Relaxed structures: I4/mmm KAgO(101) on Cmc21 Si2N2O(100)

1 cell of KAgO(101) on 2 of Si2N2O(100), with [11-1] along [01-1]; the film is strained by −0.8% and −1.7% in the plane and +1.3% along its normal. The learned potential PET-MAD placed the film on the substrate, for up to three pairs of terminations. DFT then relaxed up to 6 Å on each side of the interface, with the rest of the substrate held and the rest of the film rigid, and the same atoms of each slab alone.

The interface (16 Ag, 16 K, 40 N, 36 O and 40 Si atoms), relaxed in r2SCAN+rVV10:
148
Lattice="4.8488 5.4893 0 -4.8488 5.4893 0 0 0 56" pbc="T T F"
O 0.34 1.614 6.955
O 0.34 7.104 6.955
Si 0.057 1.877 8.423
Si 0.058 7.366 8.423
N -1.633 2.065 8.995
Si -2.449 3.494 8.982
N 0.759 3.452 9.02
Si 2.4 3.494 8.982
N -1.633 7.554 8.995
N 0.759 8.941 9.02
N -1.646 4.841 9.514
N 3.203 4.841 9.514
N -4.103 6.225 9.612
N 0.746 6.225 9.612
Si 0.031 4.72 9.922
Si -2.437 6.34 9.914
Si 2.412 6.34 9.914
Si 0.031 10.209 9.922
O 0.224 4.321 11.487
O -2.143 6.635 11.487
O 2.706 6.635 11.487
O 0.224 9.81 11.487
Si -0.001 4.659 13.056
Si -2.425 6.319 13.056
Si 2.423 6.319 13.056
Si -0.001 10.149 13.056
N -1.675 4.807 13.418
N 3.174 4.807 13.418
N -4.1 6.172 13.418
N 0.749 6.172 13.418
N -1.675 2.062 13.995
N 0.749 3.427 13.995
N -1.675 7.551 13.995
N 0.749 8.916 13.995
Si -0.001 1.915 14.357
Si -2.425 3.575 14.357
Si 2.423 3.575 14.357
Si -0.001 7.404 14.357
O 0.255 1.574 15.925
O -2.17 3.915 15.925
O 2.679 3.915 15.925
O 0.255 7.064 15.925
Si -0.001 1.915 17.493
Si -2.425 3.575 17.493
Si 2.423 3.575 17.493
Si -0.001 7.404 17.493
N -1.675 2.062 17.856
N 0.749 3.427 17.856
N -1.675 7.551 17.856
N 0.749 8.916 17.856
N -1.675 4.807 18.432
N 3.174 4.807 18.432
N -4.1 6.172 18.432
N 0.749 6.172 18.432
Si -0.001 4.659 18.795
Si -2.425 6.319 18.795
Si 2.423 6.319 18.795
Si -0.001 10.149 18.795
O 0.255 4.319 20.363
O -2.17 6.66 20.363
O 2.679 6.66 20.363
O 0.255 9.808 20.363
Si -0.001 4.659 21.93
Si -2.425 6.319 21.93
Si 2.423 6.319 21.93
Si -0.001 10.149 21.93
N -1.675 4.807 22.293
N 3.174 4.807 22.293
N -4.1 6.172 22.293
N 0.749 6.172 22.293
N -1.675 2.062 22.869
N 0.749 3.427 22.869
N -1.675 7.551 22.869
N 0.749 8.916 22.869
Si -0.001 1.915 23.232
Si -2.425 3.575 23.232
Si 2.423 3.575 23.232
Si -0.001 7.404 23.232
O 0.271 1.575 24.798
O -2.169 3.932 24.795
O 2.696 3.886 24.805
O 0.246 7.078 24.8
Si 0.002 1.978 26.353
Si 2.409 3.53 26.372
Si -2.342 3.588 26.375
Si 0 7.36 26.379
N -1.66 2.058 26.711
N 0.753 3.454 26.738
N 0.797 8.903 26.72
N -1.659 7.542 26.777
Si -0.031 10.26 27.156
N -1.63 4.814 27.311
N 3.178 4.817 27.252
N -4.071 6.201 27.266
N 0.79 6.194 27.309
Si 0.045 4.694 27.765
Si -2.372 6.308 27.822
Si 2.443 6.368 27.787
O 0.395 4.384 29.275
O 2.786 6.667 29.283
O -2.337 6.504 29.372
K 0.228 2.036 30.098
Ag -0.146 5.599 30.86
Ag 2.548 5.919 31.398
K -3.119 4.815 31.47
O -0.232 0.828 32.383
O -0.997 6.409 32.5
Ag 0.532 7.588 33.082
Ag -1.458 2.211 33.213
K 1.909 2.453 33.179
O -2.949 3.46 33.808
K 0.1 10.619 34.732
K -1.208 5.166 34.769
O -3.001 6.902 35.664
K 1.84 7.856 36.267
Ag 0.382 2.632 36.412
Ag -1.538 8.115 36.418
O -1.053 3.892 37.131
O -0.107 9.377 37.143
Ag 0.379 5.158 37.852
Ag 3.308 5.153 37.859
K -3 5.416 38.004
O 1.844 6.387 38.566
K -1.267 2.612 39.53
K 0.107 8.088 39.536
O -3.004 4.315 40.496
K 1.84 5.283 41.059
Ag -4.467 5.549 41.204
Ag -1.538 5.543 41.211
O -1.053 1.319 41.924
O -0.107 6.805 41.935
Ag 0.379 2.586 42.645
Ag -1.541 8.07 42.651
K 1.849 8.333 42.797
O 1.844 3.815 43.358
K 0.083 5.543 44.29
K 3.579 5.523 44.334
O 1.829 7.276 45.285
K 1.797 2.669 45.871
Ag -1.512 3.005 45.969
Ag 0.359 8.491 46.044
O -0.057 4.277 46.628
O -1.096 9.717 46.841
Ag -1.511 5.471 47.4
K 1.812 5.839 47.428
Ag -4.465 5.504 47.511
O -2.955 6.693 48.125
K -1.492 8.391 49.052

The strained slab of I4/mmm KAgO(101) alone (16 Ag, 16 K and 16 O atoms), relaxed in r2SCAN+rVV10:
48
Lattice="4.8488 5.4893 0 -4.8488 5.4893 0 0 0 33.6" pbc="T T F"
K 0.35 2.312 7.317
O 1.805 4.013 8.195
Ag 3.297 5.221 8.815
K -2.972 4.873 8.903
Ag 0.359 5.231 8.926
O -0.063 0.986 9.492
O -1.093 6.419 9.711
Ag -1.518 2.211 10.29
Ag 0.368 7.686 10.369
K 1.901 2.558 10.473
O -2.984 3.427 11.053
K -1.24 5.163 12.045
K 0.099 10.675 11.995
O -3.003 6.894 12.968
K 1.844 7.866 13.536
Ag 0.386 2.642 13.681
Ag -1.534 8.125 13.687
O -1.049 3.901 14.4
O -0.102 9.387 14.412
Ag 0.383 5.168 15.121
Ag 3.312 5.163 15.127
K -2.996 5.426 15.273
O 1.848 6.397 15.835
K -1.263 2.622 16.799
K 0.112 8.098 16.805
O -2.999 4.325 17.765
K 1.844 5.293 18.328
Ag -4.463 5.559 18.473
Ag -1.534 5.553 18.48
O -1.049 1.329 19.193
O -0.102 6.815 19.204
Ag 0.383 2.596 19.914
Ag -1.537 8.08 19.92
K 1.853 8.343 20.066
O 1.848 3.825 20.627
K 3.583 5.533 21.602
K 0.088 5.553 21.559
O 1.833 7.286 22.554
K 1.802 2.679 23.14
Ag -1.508 3.015 23.238
Ag 0.364 8.501 23.313
O -0.052 4.287 23.897
O -1.092 9.727 24.11
Ag -1.506 5.481 24.668
K 1.816 5.849 24.697
Ag -4.461 5.514 24.78
O -2.95 6.703 25.394
K -1.487 8.401 26.32
